Relaxed structures: C2/m CuAl(001) on I4/mmm Ba2PbO4(001)

3 cells of CuAl(001) on 4 of Ba2PbO4(001), with [130] along [010]; the film is strained by +2.2% and +0.0% in the plane and −0.8% along its normal. The learned potential PET-MAD placed the film on the substrate, for up to three pairs of terminations. DFT then relaxed up to 6 Å on each side of the interface, with the rest of the substrate held and the rest of the film rigid, and the same atoms of each slab alone.

The interface (45 Al, 24 Ba, 45 Cu, 48 O and 12 Pb atoms), relaxed in r2SCAN+rVV10:
174
Lattice="8.6206 0 0 0 8.6206 0 0 0 50.4" pbc="T T F"
O 4.304 0.004 7.452
O 8.615 0.004 7.452
O 4.304 4.314 7.452
O 8.615 4.314 7.452
Ba 2.155 2.153 7.669
Ba 6.465 2.153 7.669
Ba 2.155 6.463 7.669
Ba 6.465 6.463 7.669
Pb 4.308 0.002 9.579
Pb 8.619 0.002 9.579
O 4.3 2.157 9.569
O 8.61 2.157 9.569
O 2.152 4.306 9.571
Pb 4.308 4.312 9.579
O 6.463 4.306 9.571
Pb 8.619 4.312 9.579
O 4.3 6.467 9.569
O 8.61 6.467 9.569
O 2.152 8.616 9.571
O 6.463 8.616 9.571
Ba 2.148 2.151 11.502
Ba 6.458 2.151 11.502
Ba 2.148 6.462 11.502
Ba 6.458 6.462 11.502
O 4.309 0.007 11.735
O 8.619 0.007 11.735
O 4.309 4.317 11.735
O 8.619 4.317 11.735
O 2.155 2.155 14.035
O 6.466 2.155 14.035
O 2.155 6.466 14.035
O 6.466 6.466 14.035
Ba 0 0 14.278
Ba 4.31 0 14.278
Ba 0 4.31 14.278
Ba 4.31 4.31 14.278
O 2.155 0 16.196
O 6.466 0 16.196
O 0 2.155 16.196
Pb 2.155 2.155 16.196
O 4.31 2.155 16.196
Pb 6.466 2.155 16.196
O 2.155 4.31 16.196
O 6.466 4.31 16.196
O 0 6.466 16.196
Pb 2.155 6.466 16.196
O 4.31 6.466 16.196
Pb 6.466 6.466 16.196
Ba 0 0 18.113
Ba 4.31 0 18.113
Ba 0 4.31 18.113
Ba 4.31 4.31 18.113
O 2.155 2.155 18.357
O 6.466 2.155 18.357
O 2.155 6.466 18.357
O 6.466 6.466 18.357
O 4.118 0.077 20.644
O 0.194 8.521 20.634
O 0.146 4.334 20.667
O 4.192 4.281 20.69
Ba 2.167 2.152 20.879
Ba 6.427 2.181 20.919
Ba 6.462 6.429 20.922
Ba 2.154 6.46 20.89
O 6.447 0.005 22.71
Pb 4.263 0.026 22.802
Pb 0.025 4.292 22.826
Pb 0.031 8.573 22.787
O 8.615 2.105 22.865
Pb 4.274 4.315 22.886
O 6.497 4.291 22.869
O 4.316 6.543 22.903
O 4.252 2.111 23.013
O 0.005 6.445 23.002
O 2.156 8.585 23.262
O 2.1 4.311 23.38
Ba 6.403 2 24.78
Ba 6.534 6.636 24.786
Ba 1.778 2.062 25.005
Ba 2.52 6.522 25.085
O 8.245 0.057 25.493
O 4.664 8.588 25.464
O 8.297 3.35 25.773
O 4.654 5.33 25.831
Al 4.611 0.253 27.206
Al 8.325 8.393 27.23
Al 7.765 3.405 27.43
Al 5.255 5.256 27.456
Cu 5.199 2.833 27.843
Cu 2.171 0.012 27.866
Cu 7.774 5.808 27.962
Al 2.902 2.27 28.154
Al 1.425 6.445 28.396
Cu 6.232 7.444 28.605
Cu 6.697 1.282 28.822
Cu 0.614 1.609 28.858
Cu 0.911 4.158 29.031
Cu 3.516 4.438 29.048
Cu 3.769 7.066 28.965
Al 8.041 8.434 30.239
Al 5.143 2.733 30.279
Al 5.263 5.699 30.32
Al 2.334 8.599 30.31
Al 8.088 5.602 30.384
Al 2.181 2.868 30.608
Al 5.176 8.543 30.644
Al 7.956 2.764 30.653
Al 2.362 5.711 30.835
Cu 6.492 4.328 31.933
Cu 0.977 1.172 32.001
Cu 3.641 1.44 31.966
Cu 3.928 4.062 32.008
Cu 6.756 6.956 32.01
Cu 0.717 7.236 31.964
Al 7.639 0.31 33.318
Al 5.588 2.362 33.254
Cu 8.052 2.77 33.286
Al 1.892 3.184 33.318
Al 8.462 5.236 33.254
Cu 2.305 5.644 33.286
Al 4.765 6.057 33.318
Al 2.715 8.109 33.254
Cu 5.179 8.518 33.286
Cu 3.582 1.504 34.542
Cu 6.456 4.377 34.542
Cu 0.709 7.251 34.542
Cu 0.973 1.217 34.631
Cu 3.847 4.091 34.631
Cu 6.72 6.964 34.631
Al 8.091 2.749 35.838
Al 2.344 5.622 35.838
Al 5.217 8.496 35.838
Al 5.203 2.746 36.067
Al 8.076 5.619 36.067
Al 2.329 8.493 36.067
Al 2.316 2.738 36.297
Al 5.189 5.611 36.297
Al 8.063 8.485 36.297
Cu 6.561 1.4 37.503
Cu 0.814 4.273 37.503
Cu 3.688 7.147 37.503
Cu 3.953 1.114 37.59
Cu 6.827 3.988 37.59
Cu 1.08 6.861 37.59
Al 8.524 2.304 38.825
Cu 2.364 2.713 38.834
Al 2.777 5.177 38.825
Cu 5.237 5.586 38.834
Al 5.65 8.051 38.825
Cu 8.111 8.46 38.834
Al 1.949 0.254 38.886
Al 4.822 3.127 38.886
Al 7.696 6.001 38.886
Cu 3.94 1.137 40.096
Cu 6.536 1.414 40.082
Cu 6.814 4.011 40.096
Cu 0.789 4.288 40.082
Cu 1.067 6.884 40.096
Cu 3.663 7.161 40.082
Al 2.466 2.606 41.393
Al 5.34 5.48 41.393
Al 8.213 8.353 41.393
Al 8.009 2.813 41.748
Al 2.262 5.686 41.748
Al 5.136 8.56 41.748
Al 5.263 2.684 41.829
Al 8.137 5.558 41.829
Al 2.39 8.431 41.829
Cu 0.853 1.346 42.834
Cu 3.727 4.22 42.834
Cu 6.6 7.093 42.834
Cu 6.891 1.057 42.903
Cu 1.144 3.931 42.903
Cu 4.018 6.804 42.903

The strained slab of C2/m CuAl(001) alone (45 Al and 45 Cu atoms), relaxed in r2SCAN+rVV10:
90
Lattice="8.6206 0 0 0 8.6206 0 0 0 28.8" pbc="T T F"
Al 2.637 2.414 6.798
Cu 5.069 2.856 6.825
Al 5.51 5.288 6.798
Cu 7.943 5.729 6.825
Al 8.384 8.161 6.798
Cu 2.196 8.603 6.824
Al 4.618 0.434 6.961
Al 7.491 3.307 6.961
Al 1.744 6.181 6.961
Cu 0.61 1.568 7.912
Cu 3.483 4.441 7.912
Cu 6.357 7.315 7.911
Cu 6.666 1.259 7.999
Cu 0.919 4.133 7.998
Cu 3.792 7.006 7.998
Al 5.15 2.773 9.292
Al 8.024 5.646 9.292
Al 2.277 8.52 9.291
Al 2.257 2.793 9.521
Al 5.131 5.666 9.521
Al 8.005 8.54 9.521
Al 8.024 2.773 9.787
Al 2.277 5.647 9.787
Al 5.15 8.52 9.787
Cu 1.019 1.158 11.049
Cu 3.62 1.431 10.991
Cu 3.892 4.032 11.048
Cu 6.493 4.304 10.991
Cu 6.766 6.905 11.049
Cu 0.746 7.178 10.991
Al 5.577 2.348 12.298
Cu 8.041 2.756 12.33
Al 8.451 5.221 12.298
Cu 2.294 5.63 12.33
Al 2.704 8.095 12.298
Cu 5.168 8.503 12.33
Al 7.628 0.295 12.362
Al 1.881 3.169 12.362
Al 4.754 6.043 12.362
Cu 3.571 1.489 13.586
Cu 6.445 4.363 13.586
Cu 0.698 7.236 13.586
Cu 0.962 1.203 13.675
Cu 3.836 4.076 13.675
Cu 6.709 6.95 13.675
Al 8.08 2.734 14.882
Al 2.333 5.608 14.882
Al 5.206 8.481 14.882
Al 5.191 2.731 15.111
Al 8.065 5.605 15.111
Al 2.318 8.478 15.111
Al 2.305 2.723 15.341
Al 5.178 5.597 15.341
Al 8.052 8.47 15.341
Cu 6.55 1.385 16.547
Cu 0.803 4.259 16.547
Cu 3.676 7.132 16.547
Cu 3.942 1.1 16.634
Cu 6.816 3.973 16.634
Cu 1.069 6.847 16.634
Al 1.937 0.239 17.93
Al 8.513 2.289 17.869
Cu 2.352 2.698 17.878
Al 4.811 3.113 17.93
Al 2.766 5.163 17.869
Cu 5.226 5.572 17.878
Al 7.684 5.987 17.93
Al 5.639 8.036 17.869
Cu 8.099 8.445 17.878
Cu 3.929 1.123 19.14
Cu 6.525 1.4 19.126
Cu 6.803 3.996 19.14
Cu 0.778 4.273 19.126
Cu 1.056 6.87 19.14
Cu 3.652 7.147 19.126
Al 2.455 2.592 20.437
Al 5.328 5.465 20.437
Al 8.202 8.339 20.437
Al 7.998 2.798 20.791
Al 2.251 5.672 20.791
Al 5.125 8.546 20.791
Al 5.252 2.67 20.873
Al 8.126 5.543 20.873
Al 2.378 8.417 20.873
Cu 6.88 1.043 21.947
Cu 0.842 1.332 21.878
Cu 1.133 3.916 21.947
Cu 3.715 4.205 21.878
Cu 4.006 6.79 21.947
Cu 6.589 7.079 21.878

The interface (45 Al, 24 Ba, 45 Cu, 48 O and 12 Pb atoms), relaxed in r2SCAN+rVV10:
174
Lattice="8.6206 0 0 0 8.6206 0 0 0 48" pbc="T T F"
O 4.304 0.004 6.576
O 8.615 0.004 6.576
O 4.304 4.314 6.576
O 8.615 4.314 6.576
Ba 2.155 2.153 6.793
Ba 6.465 2.153 6.793
Ba 2.155 6.463 6.793
Ba 6.465 6.463 6.793
Pb 4.308 0.002 8.703
Pb 8.619 0.002 8.703
O 4.3 2.157 8.693
O 8.61 2.157 8.693
O 2.152 4.306 8.695
Pb 4.308 4.312 8.703
O 6.463 4.306 8.695
Pb 8.619 4.312 8.703
O 4.3 6.467 8.693
O 8.61 6.467 8.693
O 2.152 8.616 8.695
O 6.463 8.616 8.695
Ba 2.148 2.151 10.626
Ba 6.458 2.151 10.626
Ba 2.148 6.462 10.626
Ba 6.458 6.462 10.626
O 4.309 0.007 10.86
O 8.619 0.007 10.86
O 4.309 4.317 10.86
O 8.619 4.317 10.86
O 2.155 2.155 13.159
O 6.466 2.155 13.159
O 2.155 6.466 13.159
O 6.466 6.466 13.159
Ba 0 0 13.402
Ba 4.31 0 13.402
Ba 0 4.31 13.402
Ba 4.31 4.31 13.402
O 2.155 0 15.32
O 6.466 0 15.32
O 0 2.155 15.32
Pb 2.155 2.155 15.32
O 4.31 2.155 15.32
Pb 6.466 2.155 15.32
O 2.155 4.31 15.32
O 6.466 4.31 15.32
O 0 6.466 15.32
Pb 2.155 6.466 15.32
O 4.31 6.466 15.32
Pb 6.466 6.466 15.32
Ba 0 0 17.237
Ba 4.31 0 17.237
Ba 0 4.31 17.237
Ba 4.31 4.31 17.237
O 2.155 2.155 17.481
O 6.466 2.155 17.481
O 2.155 6.466 17.481
O 6.466 6.466 17.481
O 8.514 8.587 19.72
O 0.249 4.288 19.767
O 4.097 4.448 19.751
O 4.472 8.441 19.764
Ba 6.505 2.079 20.021
Ba 2.152 2.215 20.013
Ba 2.179 6.422 20.008
Ba 6.458 6.501 20.009
O 6.482 4.307 21.842
O 4.339 2.141 21.88
Pb 4.303 4.317 21.939
Pb 0.033 8.591 21.891
O 2.187 8.594 21.929
O 0.021 2.121 21.975
Pb 0.035 4.287 21.969
Pb 4.35 8.592 21.965
O 0.058 6.447 22.094
O 6.513 8.57 22.119
O 4.31 6.458 22.337
O 2.166 4.31 22.372
Ba 6.472 2.151 23.848
Ba 2.221 2.034 23.923
Ba 6.574 6.335 23.932
Ba 2.128 6.589 24.037
O 0.271 8.601 24.134
O 4.215 0.329 24.374
O 4.657 4.025 24.377
O 8.198 4.269 24.372
Cu 8.482 0.111 25.878
Al 4.334 4.276 26.043
Cu 4.708 0.421 26.177
Cu 8.166 3.875 26.197
Cu 1.991 3.734 26.734
Cu 4.874 6.612 26.749
Al 0.481 1.951 27.441
Al 6.662 8.126 27.425
Al 3.507 2.109 27.573
Al 6.495 5.097 27.585
Al 6.314 2.292 27.798
Al 0.803 7.782 27.792
Cu 3.014 5.585 27.876
Al 0.528 5.077 28.139
Al 3.506 8.068 28.125
Cu 4.748 3.856 29.101
Cu 7.893 0.709 29.323
Cu 1.87 0.965 29.253
Cu 2.188 3.534 29.311
Cu 5.065 6.417 29.314
Cu 7.634 6.736 29.26
Al 3.847 1.916 30.497
Cu 6.315 2.29 30.546
Al 0.192 2.663 30.524
Al 6.692 4.761 30.5
Al 3.069 5.532 30.507
Al 5.939 8.412 30.525
Al 0.985 7.624 30.596
Cu 3.471 8.05 30.646
Cu 0.556 5.135 30.651
Cu 1.855 1.015 31.84
Cu 4.728 3.889 31.84
Cu 7.602 6.762 31.84
Cu 7.866 0.729 31.929
Cu 2.119 3.602 31.929
Cu 4.993 6.476 31.929
Al 6.363 2.26 33.136
Al 0.616 5.134 33.136
Al 3.49 8.007 33.136
Al 3.475 2.257 33.365
Al 6.349 5.131 33.365
Al 0.602 8.005 33.365
Al 0.588 2.249 33.596
Al 3.462 5.123 33.596
Al 6.335 7.996 33.596
Cu 4.833 0.911 34.801
Cu 7.707 3.785 34.801
Cu 1.96 6.658 34.801
Cu 2.226 0.626 34.888
Cu 5.099 3.499 34.888
Cu 7.973 6.373 34.888
Al 6.789 1.819 36.115
Cu 0.632 2.228 36.147
Al 1.042 4.693 36.115
Cu 3.505 5.101 36.147
Al 3.915 7.566 36.115
Cu 6.379 7.975 36.147
Al 3.092 2.641 36.179
Al 5.965 5.514 36.179
Al 0.218 8.388 36.179
Cu 4.783 0.95 37.41
Cu 7.657 3.824 37.41
Cu 1.909 6.697 37.41
Cu 2.186 0.673 37.467
Cu 5.059 3.547 37.467
Cu 7.933 6.42 37.467
Al 0.654 2.2 38.646
Al 3.528 5.074 38.646
Al 6.401 7.948 38.646
Al 6.425 2.18 38.896
Al 0.678 5.054 38.896
Al 3.551 7.928 38.896
Al 3.525 2.205 39.138
Al 6.398 5.078 39.138
Al 0.651 7.952 39.138
Cu 7.746 0.864 40.425
Cu 1.999 3.737 40.425
Cu 4.872 6.611 40.425
Cu 5.204 0.532 40.488
Cu 8.078 3.405 40.488
Cu 2.331 6.279 40.488
Al 1.196 1.668 41.437
Al 4.069 4.542 41.437
Al 6.943 7.415 41.437
Cu 3.611 2.126 41.597
Al 6.04 2.57 41.615
Cu 6.484 5 41.597
Al 0.292 5.443 41.615
Cu 0.737 7.873 41.597
Al 3.166 8.317 41.615

The strained slab of C2/m CuAl(001) alone (45 Al and 45 Cu atoms), relaxed in r2SCAN+rVV10:
90
Lattice="8.6206 0 0 0 8.6206 0 0 0 28.8" pbc="T T F"
Cu 7.615 0.999 6.802
Cu 1.868 3.873 6.802
Cu 4.742 6.746 6.802
Cu 5.064 0.677 6.863
Cu 7.938 3.55 6.863
Cu 2.19 6.424 6.863
Al 0.802 2.065 7.928
Al 3.509 2.233 7.859
Al 3.675 4.939 7.929
Al 6.382 5.106 7.859
Al 6.548 7.813 7.929
Al 0.635 7.979 7.859
Al 6.285 2.33 8.275
Al 0.538 5.203 8.275
Al 3.411 8.077 8.275
Cu 7.973 0.641 9.627
Cu 1.968 0.901 9.632
Cu 2.226 3.514 9.627
Cu 4.842 3.774 9.632
Cu 5.1 6.388 9.627
Cu 7.715 6.648 9.632
Al 3.93 1.815 10.852
Cu 6.41 2.204 10.902
Al 0.264 2.601 10.883
Al 6.803 4.689 10.853
Cu 0.663 5.078 10.902
Al 3.138 5.474 10.883
Al 1.056 7.562 10.852
Cu 3.537 7.952 10.902
Al 6.011 8.348 10.883
Cu 1.941 0.939 12.168
Cu 4.814 3.812 12.168
Cu 7.688 6.686 12.168
Cu 7.952 0.652 12.257
Cu 2.205 3.526 12.257
Cu 5.079 6.399 12.257
Al 6.449 2.184 13.463
Al 0.702 5.058 13.463
Al 3.576 7.931 13.463
Al 3.561 2.181 13.693
Al 6.435 5.055 13.693
Al 0.688 7.928 13.693
Al 0.674 2.173 13.923
Al 3.548 5.046 13.923
Al 6.422 7.92 13.923
Cu 4.92 0.835 15.129
Cu 7.793 3.708 15.129
Cu 2.046 6.582 15.129
Cu 2.312 0.549 15.216
Cu 5.185 3.423 15.216
Cu 8.059 6.296 15.216
Al 6.875 1.743 16.442
Al 1.127 4.617 16.442
Al 4.001 7.49 16.442
Cu 0.718 2.151 16.474
Al 3.178 2.564 16.506
Cu 3.591 5.025 16.474
Al 6.051 5.438 16.506
Cu 6.465 7.898 16.474
Al 0.304 8.312 16.506
Cu 4.869 0.874 17.737
Cu 7.743 3.747 17.737
Cu 1.996 6.621 17.737
Cu 2.272 0.597 17.794
Cu 5.145 3.47 17.794
Cu 8.019 6.344 17.794
Al 0.74 2.124 18.973
Al 3.614 4.998 18.973
Al 6.487 7.871 18.973
Al 6.511 2.104 19.224
Al 0.764 4.978 19.224
Al 3.637 7.851 19.224
Al 3.611 2.128 19.466
Al 6.484 5.002 19.466
Al 0.737 7.876 19.466
Cu 5.29 0.455 20.815
Cu 7.832 0.787 20.752
Cu 8.164 3.329 20.815
Cu 2.084 3.661 20.752
Cu 2.417 6.203 20.815
Cu 4.958 6.534 20.752
Al 1.282 1.592 21.764
Al 4.155 4.466 21.764
Al 7.029 7.339 21.764
Cu 3.697 2.05 21.924
Al 6.126 2.494 21.943
Cu 6.571 4.923 21.924
Al 0.379 5.367 21.943
Cu 0.823 7.797 21.924
Al 3.252 8.241 21.943

The interface (45 Al, 24 Ba, 45 Cu, 48 O and 12 Pb atoms), relaxed in r2SCAN+rVV10:
174
Lattice="8.6206 0 0 0 8.6206 0 0 0 48" pbc="T T F"
O 4.304 0.004 6.524
O 8.615 0.004 6.524
O 4.304 4.314 6.524
O 8.615 4.314 6.524
Ba 2.155 2.153 6.741
Ba 6.465 2.153 6.741
Ba 2.155 6.463 6.741
Ba 6.465 6.463 6.741
O 4.3 2.157 8.64
O 8.61 2.157 8.64
O 2.152 4.306 8.642
O 6.463 4.306 8.642
O 4.3 6.467 8.64
O 8.61 6.467 8.64
O 2.152 8.616 8.642
O 6.463 8.616 8.642
Pb 4.308 0.002 8.65
Pb 8.619 0.002 8.65
Pb 4.308 4.312 8.65
Pb 8.619 4.312 8.65
Ba 2.148 2.151 10.574
Ba 6.458 2.151 10.574
Ba 2.148 6.462 10.574
Ba 6.458 6.462 10.574
O 4.309 0.007 10.807
O 8.619 0.007 10.807
O 4.309 4.317 10.807
O 8.619 4.317 10.807
O 2.155 2.155 13.106
O 6.466 2.155 13.106
O 2.155 6.466 13.106
O 6.466 6.466 13.106
Ba 0 0 13.35
Ba 4.31 0 13.35
Ba 0 4.31 13.35
Ba 4.31 4.31 13.35
O 2.155 0 15.267
O 6.466 0 15.267
O 0 2.155 15.267
Pb 2.155 2.155 15.267
O 4.31 2.155 15.267
Pb 6.466 2.155 15.267
O 2.155 4.31 15.267
O 6.466 4.31 15.267
O 0 6.466 15.267
Pb 2.155 6.466 15.267
O 4.31 6.466 15.267
Pb 6.466 6.466 15.267
Ba 0 0 17.185
Ba 4.31 0 17.185
Ba 0 4.31 17.185
Ba 4.31 4.31 17.185
O 2.155 2.155 17.428
O 6.466 2.155 17.428
O 2.155 6.466 17.428
O 6.466 6.466 17.428
O 8.538 0.109 19.701
O 8.495 4.181 19.706
O 4.439 4.539 19.735
O 4.401 8.406 19.721
Ba 2.083 2.157 19.956
Ba 6.512 2.161 19.963
Ba 2.251 6.473 19.974
Ba 6.419 6.467 19.963
O 4.319 2.183 21.73
O 2.173 4.335 21.799
Pb 4.312 0.008 21.921
Pb 4.328 4.323 21.921
Pb 8.602 4.308 21.902
O 2.201 8.602 21.874
Pb 8.612 8.613 21.886
O 8.603 6.409 22.028
O 8.56 2.204 22.098
O 6.411 0.012 22.215
O 4.372 6.458 22.226
O 6.449 4.332 22.259
Ba 2.153 2.193 23.713
Ba 6.244 2.134 23.937
Ba 2.269 6.424 23.902
Ba 6.552 6.525 23.956
O 4.096 3.977 24.244
O 4.128 0.386 24.305
O 0.351 4.321 24.287
O 0.38 8.111 24.838
Al 0.099 4.36 26.007
Cu 3.652 0.769 26.123
Cu 3.901 3.689 26.132
Cu 0.861 0.629 26.311
Cu 0.548 6.879 26.37
Cu 6.309 3.891 26.57
Cu 7.109 5.998 27.066
Al 1.935 2.572 27.327
Al 5.436 1.874 27.544
Cu 7.961 2.339 27.486
Cu 2.082 5.136 27.468
Al 4.675 5.59 27.574
Al 2.607 7.583 27.566
Cu 5.064 8.016 27.684
Al 7.464 8.445 27.657
Cu 3.419 1.014 28.765
Cu 3.675 3.644 28.79
Cu 0.514 6.765 28.815
Cu 0.812 0.799 28.855
Cu 6.295 3.91 28.982
Cu 6.47 6.581 29.188
Al 2.166 5.2 30.044
Al 7.878 2.273 30.076
Al 4.983 8.081 30.187
Al 4.984 2.294 30.346
Al 7.988 5.113 30.254
Al 2.133 8.054 30.338
Al 2.11 2.339 30.481
Al 4.979 5.183 30.627
Al 7.902 8.064 30.619
Cu 6.367 0.967 31.814
Cu 0.62 3.841 31.814
Cu 3.493 6.714 31.814
Cu 3.759 0.682 31.901
Cu 6.633 3.555 31.901
Cu 0.885 6.429 31.901
Al 8.322 1.875 33.128
Al 2.575 4.749 33.128
Al 5.448 7.622 33.128
Cu 2.165 2.284 33.16
Al 4.625 2.697 33.192
Cu 5.039 5.157 33.16
Al 7.499 5.57 33.192
Cu 7.912 8.031 33.16
Al 1.752 8.444 33.192
Cu 6.316 1.017 34.416
Cu 0.569 3.891 34.416
Cu 3.442 6.764 34.416
Cu 3.707 0.73 34.505
Cu 6.58 3.604 34.505
Cu 0.833 6.478 34.505
Al 2.204 2.262 35.712
Al 5.077 5.136 35.712
Al 7.951 8.009 35.712
Al 7.936 2.259 35.941
Al 2.189 5.133 35.941
Al 5.062 8.006 35.941
Al 5.049 2.251 36.172
Al 7.923 5.125 36.172
Al 2.176 7.998 36.172
Cu 6.691 0.633 37.419
Cu 0.673 0.909 37.376
Cu 0.944 3.506 37.419
Cu 3.547 3.783 37.376
Cu 3.818 6.38 37.419
Cu 6.42 6.656 37.376
Al 2.638 1.817 38.684
Cu 5.111 2.213 38.669
Al 7.58 2.621 38.728
Al 5.511 4.69 38.684
Cu 7.985 5.087 38.669
Al 1.833 5.494 38.728
Al 8.385 7.564 38.684
Cu 2.237 7.961 38.669
Al 4.706 8.368 38.728
Cu 6.674 0.655 40.044
Cu 0.657 0.923 39.992
Cu 0.926 3.528 40.044
Cu 3.53 3.796 39.992
Cu 3.8 6.402 40.044
Cu 6.404 6.67 39.992
Al 5.095 2.225 41.222
Al 7.968 5.099 41.222
Al 2.221 7.973 41.222
Al 2.326 2.121 41.558
Al 7.892 2.308 41.573
Al 5.199 4.995 41.558
Al 2.145 5.182 41.573
Al 8.073 7.869 41.558
Al 5.018 8.055 41.573

The strained slab of C2/m CuAl(001) alone (45 Al and 45 Cu atoms), relaxed in r2SCAN+rVV10:
90
Lattice="8.6206 0 0 0 8.6206 0 0 0 28.8" pbc="T T F"
Cu 1.053 0.634 6.808
Cu 3.45 1.111 6.78
Cu 3.927 3.508 6.808
Cu 6.324 3.985 6.78
Cu 6.8 6.382 6.808
Cu 0.577 6.858 6.78
Al 5.561 1.873 7.786
Al 1.834 2.727 7.828
Al 8.435 4.747 7.786
Al 4.708 5.6 7.828
Al 2.688 7.62 7.786
Al 7.581 8.474 7.828
Cu 7.998 2.31 7.973
Cu 2.251 5.184 7.973
Cu 5.124 8.057 7.973
Cu 0.921 0.767 9.309
Cu 3.567 0.994 9.269
Cu 3.795 3.64 9.309
Cu 6.44 3.867 9.269
Cu 6.668 6.514 9.309
Cu 0.693 6.741 9.269
Al 8.049 2.262 10.508
Al 2.302 5.136 10.508
Al 5.176 8.009 10.508
Al 5.181 2.252 10.693
Al 8.054 5.125 10.693
Al 2.307 7.999 10.693
Al 2.269 2.293 10.935
Al 5.143 5.166 10.935
Al 8.016 8.039 10.935
Cu 6.52 0.927 12.181
Cu 0.773 3.8 12.181
Cu 3.646 6.674 12.181
Cu 3.912 0.641 12.268
Cu 6.786 3.515 12.268
Cu 1.038 6.388 12.268
Al 8.475 1.835 13.494
Cu 2.318 2.243 13.526
Al 2.728 4.708 13.494
Cu 5.192 5.117 13.526
Al 5.601 7.582 13.494
Cu 8.065 7.99 13.526
Al 4.778 2.656 13.558
Al 7.652 5.53 13.558
Al 1.905 8.403 13.558
Cu 6.469 0.976 14.782
Cu 0.722 3.85 14.782
Cu 3.595 6.723 14.782
Cu 3.86 0.69 14.872
Cu 6.733 3.563 14.872
Cu 0.986 6.437 14.872
Al 2.357 2.221 16.078
Al 5.23 5.095 16.078
Al 8.104 7.968 16.078
Al 8.089 2.218 16.308
Al 2.342 5.092 16.308
Al 5.216 7.965 16.308
Al 5.202 2.21 16.538
Al 8.076 5.084 16.538
Al 2.329 7.957 16.538
Cu 0.826 0.869 17.743
Cu 3.7 3.742 17.743
Cu 6.573 6.616 17.743
Cu 6.844 0.592 17.786
Cu 1.097 3.466 17.786
Cu 3.97 6.339 17.786
Cu 5.264 2.173 19.035
Cu 8.138 5.046 19.035
Cu 2.391 7.92 19.035
Al 2.791 1.776 19.05
Al 7.733 2.58 19.095
Al 5.664 4.649 19.05
Al 1.986 5.453 19.095
Al 8.538 7.523 19.05
Al 4.859 8.327 19.095
Cu 6.827 0.614 20.41
Cu 0.81 0.882 20.359
Cu 1.079 3.487 20.41
Cu 3.683 3.755 20.359
Cu 3.953 6.361 20.41
Cu 6.557 6.629 20.359
Al 5.248 2.185 21.589
Al 8.121 5.058 21.589
Al 2.374 7.932 21.589
Al 2.479 2.081 21.924
Al 8.045 2.267 21.939
Al 5.352 4.954 21.924
Al 2.298 5.141 21.939
Al 8.226 7.828 21.924
Al 5.171 8.014 21.939
